Relaxed point defects in MgBeSe2 (I-42d)

Each is one defect in a periodic cell, named by the atoms that it adds and removes. Nearby atoms may have rearranged, and its site needn't be the most stable one. Unless it was free, the lattice is the bulk crystal's, which may come from another functional.

Cu in place of one Mg atom (Be12CuMg11Se24, charge -1), relaxed in r2SCAN:
48
Lattice="2.8222 -8.4665 -5.3575 2.8222 8.4665 -5.3575 8.4665 -2.8222 5.3575" pbc="T T T"
Mg 5.622 -2.762 -8.1
Se 4.255 -4.466 -6.712
Se 7.048 -1.148 -6.698
Se 4.23 1.159 -6.705
Be 5.615 -5.678 -5.355
Mg 2.827 -2.824 -5.362
Mg 8.453 -2.822 -5.363
Be 5.629 0 -5.363
Se 4.463 -7.12 -4.082
Se 12.475 -4.164 -4.083
Se 6.783 -4.239 -4.017
Se 4.464 -1.392 -4
Se 10.126 -1.408 -4.028
Se 6.8 1.415 -4.026
Se 4.483 4.231 -4.015
Mg 2.834 -5.703 -2.759
Be 5.63 -8.46 -2.722
Mg 8.463 -5.645 -2.685
Be 5.623 -2.825 -2.683
Be 11.309 -2.84 -2.718
Mg 8.467 0.004 -2.685
Be 5.643 2.825 -2.68
Mg 2.756 -0.011 -2.615
Se 7.056 -7.313 -1.356
Se 4.203 -3.991 -1.37
Se 9.88 -3.979 -1.352
Se 9.942 -9.646 -1.283
Se 7.048 -1.663 -1.345
Se 1.35 -1.635 -1.278
Se 4.24 1.663 -1.341
Se 9.868 1.667 -1.338
Se 7.054 3.983 -1.339
Be 8.497 -8.486 -0.029
Mg 5.641 -5.636 -0.023
Be 2.789 -2.814 -0.026
Be 8.466 -2.826 -0.005
Cu 0.003 0.007 -0.004
Mg 5.638 -0.003 0.02
Mg 11.288 0 -0.004
Be 8.487 2.857 0.02
Se 9.622 -7.047 1.337
Se 7.315 -4.241 1.329
Se 9.616 -1.408 1.334
Se 7.316 1.415 1.346
Se 3.994 -1.445 1.351
Be 8.489 -5.627 2.708
Mg 5.707 -2.806 2.735
Be 8.453 -0.014 2.711

Cu in place of one Mg atom (Be12CuMg11Se24, charge +1, atomic moments summing to 1.5 μB), loosely relaxed in r2SCAN:
48
Lattice="2.8222 -8.4665 -5.3575 2.8222 8.4665 -5.3575 8.4665 -2.8222 5.3575" pbc="T T T"
Cu 5.636 0.003 -10.655
Mg 5.659 -2.785 -8.095
Be 8.461 -0.041 -8.046
Se 4.254 -4.445 -6.723
Se 7.033 -1.146 -6.708
Se 4.239 1.158 -6.726
Be 5.656 -5.631 -5.391
Mg 8.43 -2.836 -5.369
Be 5.621 0.005 -5.357
Be 11.278 0.014 -5.316
Be 5.636 5.631 -5.305
Se 4.462 -7.109 -4.151
Se 12.468 -4.177 -4.156
Se 6.762 -4.239 -4.01
Se 4.464 -1.391 -3.999
Se 10.118 -1.412 -4.046
Se 6.792 1.413 -4.038
Se 4.49 4.214 -4.015
Mg 2.807 -5.666 -2.736
Mg 8.472 -5.628 -2.7
Be 5.617 -2.811 -2.673
Be 11.298 -2.784 -2.707
Mg 8.44 -0.007 -2.691
Be 5.649 2.803 -2.677
Mg 2.796 0.016 -2.631
Be 11.249 2.843 -2.644
Mg 8.509 5.614 -2.624
Se 7.065 -7.319 -1.381
Se 4.184 -3.97 -1.37
Se 9.9 -3.965 -1.384
Se 9.865 1.647 -1.35
Se 9.956 -9.654 -1.254
Se 7.053 -1.679 -1.346
Se 4.251 1.662 -1.331
Se 7.043 3.964 -1.334
Se 1.339 -1.617 -1.241
Mg 5.633 -5.637 -0.013
Mg 11.293 -5.617 -0.012
Be 8.474 -2.82 -0.011
Mg 5.663 -0.011 0.008
Mg 11.292 -0.012 -0.009
Be 8.462 2.793 -0.018
Se 9.619 -7.015 1.341
Se 7.316 -4.235 1.321
Se 9.628 -1.422 1.336
Se 4.003 -1.435 1.363
Se 7.326 1.394 1.366
Be 8.521 -0.012 2.708

Cu in place of one Mg atom (Be12CuMg11Se24, charge +3), loosely relaxed in r2SCAN:
48
Lattice="2.8222 -8.4665 -5.3575 2.8222 8.4665 -5.3575 8.4665 -2.8222 5.3575" pbc="T T T"
Mg 5.778 -2.786 -7.991
Mg 5.516 2.873 -8.012
Be 8.391 -0.245 -7.885
Se 4.227 -4.41 -6.755
Se 4.271 1.213 -6.524
Se 7.058 -1.268 -6.425
Be 5.887 -5.273 -5.695
Mg 8.433 2.807 -5.358
Mg 2.797 2.885 -5.272
Be 5.668 5.621 -5.305
Be 5.649 0.012 -5.21
Mg 8.527 -2.931 -5.146
Se 10.225 -1.406 -4.017
Se 4.516 4.234 -3.987
Se 3.815 -7.706 -3.877
Se 6.692 -4.312 -3.942
Se 13.131 -3.612 -3.915
Se 4.437 -1.398 -3.937
Se 6.825 1.414 -3.949
Mg 8.456 -5.676 -2.663
Mg 8.487 -0.059 -2.702
Mg 2.789 0.072 -2.658
Be 5.666 2.822 -2.682
Be 5.585 -2.796 -2.644
Be 11.388 -2.617 -2.574
Se 9.942 -3.95 -1.457
Se 9.903 -9.55 -1.381
Se 6.963 -7.34 -1.403
Se 4.189 -3.994 -1.351
Se 7.04 -1.676 -1.351
Se 9.91 1.651 -1.373
Se 1.422 -1.712 -1.335
Se 4.24 1.685 -1.319
Se 7.06 3.994 -1.322
Be 8.209 2.461 -0.369
Be 8.48 -2.83 -0.079
Be 8.402 -8.42 -0.031
Mg 11.288 -5.564 -0.011
Mg 5.635 -0.026 0.029
Se 9.608 -7.014 1.268
Se 7.324 -4.229 1.274
Se 9.607 -1.424 1.296
Se 7.339 1.433 1.328
Se 3.952 -1.427 1.376
Be 8.422 -5.621 2.61
Be 8.536 0.009 2.602
Mg 5.676 -2.852 2.653
Cu 8.467 -2.807 4.668

Cu in place of one Mg atom (Be12CuMg11Se24, atomic moments summing to 0.8 μB), relaxed in r2SCAN:
48
Lattice="2.8222 -8.4665 -5.3575 2.8222 8.4665 -5.3575 8.4665 -2.8222 5.3575" pbc="T T T"
Mg 5.647 -2.77 -8.117
Se 4.261 -4.439 -6.723
Se 7.035 -1.141 -6.717
Se 4.234 1.162 -6.727
Be 5.647 -5.633 -5.386
Mg 8.441 -2.818 -5.38
Be 5.623 0.006 -5.369
Mg 2.823 2.806 -5.358
Be 5.649 5.623 -5.338
Se 4.469 -7.104 -4.139
Se 12.467 -4.172 -4.14
Se 6.781 -4.228 -4.019
Se 4.462 -1.388 -3.996
Se 10.11 -1.395 -4.04
Se 6.796 1.415 -4.034
Se 4.492 4.214 -4.014
Mg 2.821 -5.676 -2.756
Be 5.635 -8.482 -2.728
Mg 8.467 -5.63 -2.694
Be 5.623 -2.819 -2.681
Be 11.301 -2.798 -2.74
Mg 8.446 -0.002 -2.687
Be 5.648 2.808 -2.682
Mg 2.784 0 -2.61
Be 11.276 2.844 -2.627
Mg 8.519 5.641 -2.604
Se 7.046 -7.299 -1.376
Se 4.205 -3.991 -1.368
Se 9.896 -3.967 -1.376
Se 7.051 -1.674 -1.34
Se 9.864 1.647 -1.338
Se 4.25 1.665 -1.327
Se 7.046 3.968 -1.333
Se 9.935 -9.628 -1.226
Se 1.364 -1.636 -1.218
Be 8.453 -8.442 0.004
Mg 5.644 -5.631 -0.008
Mg 11.292 -5.626 -0.008
Be 8.475 -2.823 -0.007
Mg 5.655 -0.008 0.018
Be 8.467 2.813 -0.011
Se 7.321 -4.228 1.347
Se 9.613 -7.015 1.35
Se 4.012 -1.446 1.366
Se 9.622 -1.421 1.357
Se 7.323 1.4 1.37
Be 8.498 -0.004 2.72
Cu 8.468 -2.813 5.346

Cu in place of one Mg atom (Be12CuMg11Se24, charge +2, atomic moments summing to 0.8 μB), loosely relaxed in r2SCAN:
48
Lattice="2.8222 -8.4665 -5.3575 2.8222 8.4665 -5.3575 8.4665 -2.8222 5.3575" pbc="T T T"
Mg 5.627 -2.808 -8.092
Mg 5.436 3.037 -7.801
Be 8.453 -0.063 -7.682
Se 4.275 -4.5 -6.679
Se 4.239 1.138 -6.722
Se 6.989 -1.216 -6.606
Be 5.788 -5.649 -5.482
Mg 2.845 -2.805 -5.38
Be 5.457 5.702 -5.424
Mg 8.426 -2.881 -5.284
Be 5.598 0.002 -5.318
Be 11.262 -0.017 -5.301
Mg 8.418 2.866 -5.341
Se 4.773 -7.521 -4.36
Se 12.479 -4.19 -4.167
Se 6.794 1.415 -4.06
Se 4.48 4.27 -4.059
Se 6.739 -4.304 -3.965
Se 4.453 -1.402 -3.99
Se 10.115 -1.423 -4.03
Be 5.684 2.855 -2.783
Mg 8.478 -5.64 -2.655
Be 5.62 -2.791 -2.687
Be 11.302 -2.797 -2.748
Mg 2.784 0.016 -2.674
Mg 8.434 -0.017 -2.716
Be 11.209 2.787 -2.738
Mg 9.027 5.215 -2.087
Se 4.307 1.706 -1.465
Se 9.922 -3.965 -1.382
Se 1.242 -1.659 -1.378
Se 9.835 1.639 -1.372
Se 7.061 -7.288 -1.278
Se 4.206 -3.86 -1.281
Se 7.044 -1.671 -1.337
Se 7.009 3.972 -1.33
Se 9.986 -9.597 -1.18
Mg 5.746 0.12 -0.084
Be 8.499 -2.8 -0.033
Mg 11.258 -0.014 -0.003
Be 8.442 2.781 -0.014
Se 3.558 -0.929 1.104
Se 9.618 -7.028 1.311
Se 7.323 -4.237 1.271
Se 9.61 -1.412 1.339
Se 7.345 1.408 1.409
Be 8.531 -0.016 2.716
Cu 8.469 -2.869 5.288
